Relaxed structures: P6/mmm SrAg5(0001) on I41md NbAs(001)

5 cells of SrAg5(0001) on 12 of NbAs(001), with [1-100] along [1-10]; the film is strained by +2.9% and −1.0% in the plane and −0.6% along its normal. The learned potential PET-MAD placed the film on the substrate, for up to three pairs of terminations. DFT then relaxed up to 6 Å on each side of the interface, with the rest of the substrate held and the rest of the film rigid, and the same atoms of each slab alone.

The interface (75 Ag, 48 As, 48 Nb and 15 Sr atoms), relaxed in r2SCAN+rVV10:
186
Lattice="6.9071 6.9071 0 -13.8142 6.9071 0 0 0 38.4" pbc="T T F"
As -1.729 1.72 7.6
As -8.636 5.173 7.6
As -5.183 5.173 7.6
As -1.729 5.173 7.6
As 1.724 5.173 7.6
As -12.09 8.627 7.6
As -8.636 8.627 7.6
As -5.183 8.627 7.6
As -1.729 8.627 7.6
As 1.724 8.627 7.6
As -8.636 12.081 7.6
As -5.183 12.081 7.6
Nb -3.453 3.447 8.524
Nb 0 3.447 8.524
Nb -10.36 6.901 8.524
Nb -6.907 6.901 8.524
Nb -3.453 6.901 8.524
Nb 0 6.901 8.524
Nb 3.454 6.901 8.524
Nb -10.36 10.354 8.524
Nb -6.907 10.354 8.524
Nb -3.453 10.354 8.524
Nb 0 10.354 8.524
Nb -6.907 13.808 8.524
As 0.001 1.72 10.523
As -6.906 5.173 10.523
As -3.453 5.173 10.523
As 0.001 5.173 10.523
As 3.454 5.173 10.523
As -10.36 8.627 10.523
As -6.906 8.627 10.523
As -3.453 8.627 10.523
As 0.001 8.627 10.523
As 3.454 8.627 10.523
As -6.906 12.081 10.523
As -3.453 12.081 10.523
Nb -5.179 3.448 11.496
Nb -1.725 3.448 11.496
Nb 1.728 3.448 11.496
Nb -12.086 6.902 11.496
Nb -8.633 6.902 11.496
Nb -5.179 6.902 11.496
Nb -1.725 6.902 11.496
Nb 1.728 6.902 11.496
Nb 5.182 6.902 11.496
Nb -8.633 10.355 11.496
Nb -5.179 10.355 11.496
Nb -1.725 10.355 11.496
As 0.001 0.003 13.446
As -10.352 6.9 13.439
As -3.462 10.338 13.449
As -6.91 10.353 13.441
As -3.447 3.455 13.454
As -0.004 3.455 13.456
As -6.916 6.885 13.451
As -3.446 6.9 13.461
As 0.004 6.908 13.458
As 3.447 6.902 13.452
As -10.351 10.365 13.45
As 0.008 10.351 13.457
Nb -1.732 1.72 14.418
Nb -8.65 5.151 14.409
Nb -5.173 5.173 14.423
Nb -1.717 5.184 14.447
Nb 1.723 5.176 14.429
Nb -12.073 8.632 14.39
Nb -8.629 8.627 14.425
Nb -5.199 8.615 14.407
Nb -1.723 8.632 14.431
Nb 1.736 8.635 14.434
Nb -8.624 12.093 14.409
Nb -5.178 12.084 14.399
As -1.741 3.425 16.425
As 1.758 3.395 16.387
As -5.155 3.457 16.413
As -8.674 6.812 16.382
As -12.03 6.949 16.358
As -5.21 6.899 16.409
As -1.667 6.949 16.448
As 1.713 6.918 16.414
As 5.147 6.878 16.397
As -5.275 10.327 16.366
As -8.587 10.428 16.395
As -1.723 10.365 16.412
Nb -0.004 1.677 17.237
Nb 0.043 5.107 17.234
Nb -3.426 5.238 17.246
Nb -10.24 8.643 17.243
Nb -7.001 8.578 17.233
Nb -3.508 8.664 17.214
Nb -6.892 5.166 17.325
Nb 3.403 5.151 17.306
Nb 3.459 8.604 17.308
Nb -3.576 12.019 17.261
Nb -6.823 12.175 17.278
Nb 0.033 8.687 17.377
Ag -5.524 9.544 19.425
Ag 0.709 3.208 19.514
Ag -8.91 6.004 19.459
Ag 1.362 5.959 19.543
Ag -2.798 10.151 19.511
Ag -0.112 0.251 19.624
Ag -1.539 5.196 19.556
Ag 4.101 6.686 19.573
Ag -3.605 7.212 19.601
Ag -11.272 7.814 19.618
Ag -8.475 8.69 19.628
Ag -7.945 11.339 19.631
Ag -7.028 3.736 19.717
Ag -4.345 4.42 19.653
Ag 1.895 8.642 19.663
Sr -2.123 2.49 21.414
Sr -6.285 6.627 21.457
Sr -4.971 12.102 21.471
Sr 3.312 3.789 21.587
Sr -0.854 7.932 21.557
Ag 0.989 1.538 21.843
Ag 0.151 4.79 21.8
Ag -9.557 7.447 21.844
Ag -4.009 8.952 21.781
Ag -7.178 9.778 21.818
Ag -5.395 3.318 21.945
Ag -8.675 4.372 21.856
Ag -3.126 5.61 21.857
Ag 5.604 6.121 21.891
Ag 2.476 7.057 21.879
Ag -0.111 0.37 24.099
Ag 0.563 3.144 24.074
Ag -7.035 3.836 24.104
Ag -4.255 4.52 24.126
Ag -1.485 5.206 24.076
Ag -9.107 5.905 24.118
Ag 1.269 5.893 24.088
Ag 4.034 6.567 24.127
Ag -3.561 7.288 24.054
Ag -11.167 7.984 24.078
Ag 1.97 8.643 24.134
Ag -8.392 8.655 24.07
Ag -5.622 9.333 24.078
Ag -2.874 10.042 24.08
Ag -7.683 11.403 24.085
Ag 1.042 1.521 26.355
Sr -2.181 2.442 26.355
Ag -5.404 3.363 26.355
Sr 3.344 3.823 26.355
Ag 0.121 4.744 26.355
Ag -3.102 5.665 26.355
Ag 5.647 6.125 26.355
Sr -6.325 6.586 26.355
Ag 2.423 7.046 26.355
Ag -9.549 7.507 26.355
Sr -0.8 7.967 26.355
Ag -4.023 8.888 26.355
Ag -7.246 9.809 26.355
Ag -1.721 11.191 26.355
Sr -4.944 12.112 26.355
Ag -0.112 0.368 28.616
Ag 0.578 3.131 28.631
Ag -7.017 3.824 28.63
Ag -4.257 4.513 28.616
Ag -1.492 5.205 28.63
Ag -9.092 5.894 28.631
Ag 1.269 5.894 28.616
Ag 4.034 6.587 28.63
Ag -3.566 7.275 28.631
Ag -11.162 7.968 28.63
Ag -8.401 8.657 28.616
Ag 1.959 8.656 28.631
Ag -5.636 9.35 28.63
Ag -2.875 10.038 28.616
Ag -7.71 11.419 28.631
Sr -2.181 2.445 30.671
Sr 3.345 3.826 30.671
Sr -6.325 6.589 30.671
Sr -0.8 7.971 30.671
Sr -4.944 12.115 30.671
Ag 1.012 1.497 30.913
Ag -5.379 3.395 30.914
Ag 0.146 4.776 30.914
Ag -3.132 5.642 30.913
Ag 5.672 6.157 30.914
Ag 2.393 7.023 30.913
Ag -9.524 7.539 30.914
Ag -3.998 8.92 30.914
Ag -7.277 9.786 30.913
Ag -1.751 11.167 30.913

The strained slab of P6/mmm SrAg5(0001) alone (75 Ag and 15 Sr atoms), relaxed in r2SCAN+rVV10:
90
Lattice="6.9071 6.9071 0 -13.8142 6.9071 0 0 0 25.6" pbc="T T F"
Ag -0.121 0.369 7.128
Ag -4.266 4.513 7.128
Ag 1.26 5.895 7.128
Ag -8.41 8.658 7.128
Ag -2.884 10.039 7.128
Ag 0.57 3.131 7.167
Ag -7.028 3.822 7.168
Ag -1.502 5.203 7.168
Ag -9.1 5.894 7.167
Ag 4.023 6.585 7.168
Ag -3.575 7.276 7.167
Ag -11.172 7.966 7.168
Ag 1.951 8.657 7.167
Ag -5.647 9.348 7.168
Ag -7.719 11.42 7.167
Sr -2.192 2.44 9.21
Sr 3.333 3.822 9.21
Sr -6.337 6.585 9.21
Sr -0.811 7.966 9.21
Sr -4.955 12.11 9.21
Ag 1.016 1.499 9.383
Ag -5.401 3.382 9.383
Ag 0.124 4.763 9.383
Ag -3.128 5.643 9.383
Ag 5.65 6.145 9.383
Ag 2.397 7.025 9.383
Ag -9.546 7.526 9.383
Ag -4.02 8.907 9.383
Ag -7.272 9.788 9.383
Ag -1.747 11.169 9.383
Ag -0.119 0.368 11.642
Ag 0.571 3.131 11.626
Ag -7.027 3.821 11.631
Ag -4.264 4.512 11.642
Ag -1.501 5.203 11.631
Ag -9.099 5.894 11.626
Ag 1.262 5.894 11.642
Ag 4.025 6.584 11.631
Ag -3.573 7.275 11.626
Ag -11.171 7.965 11.631
Ag -8.408 8.656 11.642
Ag 1.953 8.656 11.626
Ag -5.645 9.347 11.631
Ag -2.882 10.038 11.642
Ag -7.717 11.419 11.626
Ag 1.033 1.518 13.901
Sr -2.19 2.439 13.901
Ag -5.413 3.36 13.901
Sr 3.336 3.82 13.901
Ag 0.112 4.741 13.901
Ag -3.111 5.662 13.901
Ag 5.638 6.123 13.901
Sr -6.334 6.583 13.901
Ag 2.415 7.044 13.901
Ag -9.557 7.504 13.901
Sr -0.809 7.965 13.901
Ag -4.032 8.886 13.901
Ag -7.255 9.806 13.901
Ag -1.73 11.188 13.901
Sr -4.953 12.109 13.901
Ag -0.121 0.366 16.162
Ag 0.569 3.128 16.177
Ag -7.026 3.821 16.176
Ag -4.265 4.51 16.162
Ag -1.501 5.203 16.176
Ag -9.101 5.891 16.177
Ag 1.26 5.891 16.162
Ag 4.025 6.584 16.176
Ag -3.575 7.272 16.177
Ag -11.171 7.965 16.176
Ag -8.41 8.654 16.162
Ag 1.951 8.654 16.177
Ag -5.645 9.347 16.176
Ag -2.884 10.036 16.162
Ag -7.719 11.417 16.177
Sr -2.19 2.442 18.217
Sr 3.336 3.823 18.217
Sr -6.334 6.586 18.217
Sr -0.808 7.968 18.217
Sr -4.953 12.112 18.217
Ag 1.003 1.495 18.458
Ag -5.388 3.392 18.459
Ag 0.137 4.773 18.459
Ag -3.141 5.639 18.458
Ag 5.663 6.155 18.459
Ag 2.385 7.02 18.458
Ag -9.532 7.536 18.459
Ag -4.007 8.918 18.459
Ag -7.285 9.783 18.458
Ag -1.76 11.165 18.458

The interface (75 Ag, 48 As, 48 Nb and 15 Sr atoms), relaxed in r2SCAN+rVV10:
186
Lattice="6.9071 6.9071 0 -13.8142 6.9071 0 0 0 38.4" pbc="T T F"
As -1.729 1.72 7.571
As -8.636 5.173 7.571
As -5.183 5.173 7.571
As -1.729 5.173 7.571
As 1.724 5.173 7.571
As -12.09 8.627 7.571
As -8.636 8.627 7.571
As -5.183 8.627 7.571
As -1.729 8.627 7.571
As 1.724 8.627 7.571
As -8.636 12.081 7.571
As -5.183 12.081 7.571
Nb -3.453 3.447 8.495
Nb 0 3.447 8.495
Nb -10.36 6.901 8.495
Nb -6.907 6.901 8.495
Nb -3.453 6.901 8.495
Nb 0 6.901 8.495
Nb 3.454 6.901 8.495
Nb -10.36 10.354 8.495
Nb -6.907 10.354 8.495
Nb -3.453 10.354 8.495
Nb 0 10.354 8.495
Nb -6.907 13.808 8.495
As 0.001 1.72 10.494
As -6.906 5.173 10.494
As -3.453 5.173 10.494
As 0.001 5.173 10.494
As 3.454 5.173 10.494
As -10.36 8.627 10.494
As -6.906 8.627 10.494
As -3.453 8.627 10.494
As 0.001 8.627 10.494
As 3.454 8.627 10.494
As -6.906 12.081 10.494
As -3.453 12.081 10.494
Nb -5.179 3.448 11.467
Nb -1.725 3.448 11.467
Nb 1.728 3.448 11.467
Nb -12.086 6.902 11.467
Nb -8.633 6.902 11.467
Nb -5.179 6.902 11.467
Nb -1.725 6.902 11.467
Nb 1.728 6.902 11.467
Nb 5.182 6.902 11.467
Nb -8.633 10.355 11.467
Nb -5.179 10.355 11.467
Nb -1.725 10.355 11.467
As 0.006 0.013 13.407
As -3.452 3.454 13.428
As 0.001 3.467 13.43
As -10.355 6.906 13.428
As -6.906 6.886 13.431
As -3.454 6.901 13.43
As -0.003 6.906 13.436
As 3.453 6.901 13.417
As -6.911 10.338 13.408
As -10.363 10.351 13.427
As -3.45 10.356 13.42
As 0.004 10.353 13.435
Nb -1.724 1.727 14.374
Nb 1.729 1.743 14.398
Nb -8.633 5.175 14.41
Nb -5.175 5.161 14.412
Nb -1.732 5.195 14.413
Nb 1.729 5.176 14.406
Nb -8.634 8.608 14.401
Nb -5.183 8.626 14.38
Nb -1.733 8.631 14.409
Nb 1.735 8.627 14.402
Nb -8.624 12.082 14.353
Nb -5.188 12.084 14.354
As -12.096 6.901 16.333
As 5.21 6.882 16.311
As -8.631 10.359 16.331
As -5.218 10.388 16.315
As -5.1 3.382 16.428
As -1.722 3.444 16.362
As -5.19 6.912 16.372
As 1.76 6.904 16.382
As -1.813 6.968 16.447
As -1.756 10.355 16.385
As 1.703 3.481 16.46
As -8.599 6.867 16.466
Nb -0.003 1.698 17.217
Nb -6.832 5.094 17.211
Nb -0.066 5.248 17.2
Nb 3.5 5.168 17.219
Nb -10.358 8.624 17.176
Nb 0.005 8.627 17.227
Nb -6.908 8.672 17.233
Nb -6.918 12.089 17.152
Nb -3.501 12.091 17.224
Nb -3.462 5.167 17.267
Nb 3.568 8.559 17.256
Nb -3.574 8.715 17.268
Ag -11.784 7.219 19.292
Ag -8.949 9.99 19.304
Ag -1.699 4.254 19.42
Ag 0.844 6.828 19.447
Ag -5.187 5.91 19.481
Ag -0.75 10.365 19.472
Ag 3.746 6.348 19.647
Ag -5.674 8.781 19.649
Ag -3.666 10.777 19.626
Ag -1.132 1.382 19.65
Sr 1.582 3.585 19.82
Sr -8.478 6.696 19.817
Sr -2.327 7.516 19.923
Sr -4.508 2.695 19.985
Sr -6.84 11.985 20.34
Ag -0.518 5.65 21.735
Ag -10.345 8.582 21.664
Ag 0.721 0.989 21.816
Ag 4.15 4.425 21.802
Ag -6.341 4.576 21.776
Ag -3.42 5.12 21.768
Ag -10.988 5.814 21.793
Ag 0.015 8.565 21.816
Ag -7.575 9.223 21.802
Ag -1.412 3.012 21.925
Ag 2.123 6.546 21.938
Ag -2.072 10.598 21.942
Ag -5.448 7.209 21.954
Ag 4.86 7.188 22.033
Ag -4.788 9.931 22.02
Sr 1.385 3.751 24.148
Ag -1.841 4.748 24.078
Ag -4.998 5.47 24.088
Sr -8.232 6.473 24.149
Ag 0.394 6.962 24.088
Ag -11.445 7.45 24.055
Ag -9.213 9.683 24.054
Ag -0.349 10.161 24.096
Ag -3.665 11.193 24.148
Ag -0.805 1.436 24.152
Sr -4.067 2.294 24.189
Ag 3.704 5.945 24.152
Sr -2.79 7.93 24.178
Ag -6.054 8.815 24.151
Sr -6.885 12.03 24.304
Ag 0.717 0.97 26.381
Ag -1.355 3.043 26.381
Ag -6.19 4.424 26.381
Ag 4.171 4.424 26.381
Ag -3.427 5.115 26.381
Ag -11.025 5.805 26.381
Ag -0.664 5.805 26.381
Ag 2.099 6.496 26.381
Ag -5.499 7.187 26.381
Ag 4.861 7.187 26.381
Ag -10.334 8.568 26.381
Ag 0.026 8.568 26.381
Ag -7.571 9.259 26.381
Ag -4.809 9.95 26.381
Ag -2.046 10.64 26.381
Ag -0.9 1.427 28.625
Ag -1.805 4.667 28.626
Ag -5.045 5.571 28.625
Ag 3.72 6.048 28.626
Ag 0.481 6.952 28.625
Ag -11.475 7.429 28.626
Ag -5.95 8.811 28.626
Ag -9.189 9.715 28.625
Ag -0.424 10.192 28.626
Ag -3.663 11.097 28.625
Sr -4.115 2.355 28.746
Sr 1.411 3.736 28.746
Sr -8.259 6.499 28.746
Sr -2.733 7.88 28.746
Sr -6.878 12.025 28.746
Ag 0.713 0.975 30.846
Ag -1.361 3.046 30.845
Ag 4.165 4.428 30.845
Ag -3.431 5.119 30.846
Ag -11.031 5.809 30.845
Ag 2.094 6.501 30.846
Ag -5.505 7.19 30.845
Ag 0.021 8.572 30.845
Ag -7.576 9.264 30.846
Ag -2.05 10.645 30.846
Ag -6.194 4.428 30.887
Ag -0.668 5.81 30.887
Ag 4.857 7.191 30.887
Ag -10.338 8.572 30.887
Ag -4.812 9.954 30.887

The strained slab of P6/mmm SrAg5(0001) alone (75 Ag and 15 Sr atoms), relaxed in r2SCAN+rVV10:
90
Lattice="6.9071 6.9071 0 -13.8142 6.9071 0 0 0 25.6" pbc="T T F"
Ag -0.944 1.404 7.141
Ag -1.771 4.686 7.144
Ag -5.092 5.549 7.145
Ag 3.735 6.085 7.14
Ag 0.456 6.906 7.144
Ag -11.448 7.462 7.145
Ag -5.92 8.835 7.139
Ag -9.225 9.68 7.146
Ag -0.414 10.235 7.143
Ag -3.691 11.06 7.142
Sr -4.127 2.359 7.412
Sr 1.409 3.73 7.41
Sr -8.267 6.502 7.41
Sr -2.734 7.874 7.411
Sr -6.883 12.024 7.414
Ag 0.711 0.966 9.421
Ag -1.359 3.038 9.425
Ag -6.193 4.419 9.448
Ag 4.17 4.424 9.419
Ag -3.431 5.114 9.42
Ag -11.033 5.798 9.42
Ag -0.671 5.804 9.449
Ag 2.096 6.494 9.426
Ag -5.506 7.185 9.423
Ag 4.854 7.186 9.445
Ag 0.022 8.564 9.416
Ag -7.571 9.263 9.423
Ag -4.809 9.943 9.444
Ag -2.05 10.641 9.427
Ag -10.339 8.565 9.452
Ag -0.892 1.432 11.694
Ag -1.819 4.649 11.694
Ag -5.038 5.578 11.693
Ag 3.705 6.029 11.694
Ag 0.488 6.957 11.693
Ag -11.491 7.412 11.694
Ag -5.966 8.794 11.694
Ag -9.181 9.721 11.694
Ag -0.438 10.175 11.694
Ag -3.658 11.104 11.694
Sr -4.118 2.349 11.77
Sr 1.408 3.729 11.774
Sr -8.264 6.495 11.774
Sr -2.736 7.875 11.772
Sr -6.882 12.019 11.76
Ag 0.716 0.966 13.954
Ag -1.356 3.038 13.954
Ag -6.191 4.42 13.954
Ag 4.17 4.42 13.954
Ag -3.428 5.111 13.954
Ag -11.026 5.801 13.954
Ag -0.665 5.801 13.954
Ag 2.098 6.492 13.954
Ag -5.5 7.183 13.954
Ag 4.86 7.183 13.954
Ag -10.335 8.564 13.954
Ag 0.025 8.564 13.954
Ag -7.572 9.255 13.954
Ag -4.81 9.945 13.954
Ag -2.047 10.636 13.954
Ag -0.901 1.423 16.198
Ag -1.806 4.663 16.199
Ag -5.046 5.567 16.198
Ag 3.719 6.044 16.199
Ag 0.48 6.948 16.198
Ag -11.476 7.425 16.199
Ag -5.951 8.807 16.199
Ag -9.19 9.711 16.198
Ag -0.425 10.188 16.199
Ag -3.664 11.093 16.198
Sr -4.116 2.351 16.319
Sr 1.41 3.732 16.319
Sr -8.26 6.495 16.319
Sr -2.734 7.876 16.319
Sr -6.879 12.021 16.319
Ag 0.712 0.971 18.419
Ag -1.362 3.042 18.418
Ag 4.164 4.423 18.418
Ag -3.432 5.115 18.419
Ag -11.032 5.805 18.418
Ag 2.093 6.497 18.419
Ag -5.506 7.186 18.418
Ag 0.02 8.568 18.418
Ag -7.577 9.259 18.419
Ag -2.051 10.641 18.419
Ag -6.195 4.424 18.46
Ag -0.669 5.806 18.46
Ag 4.856 7.187 18.46
Ag -10.339 8.568 18.46
Ag -4.813 9.95 18.46
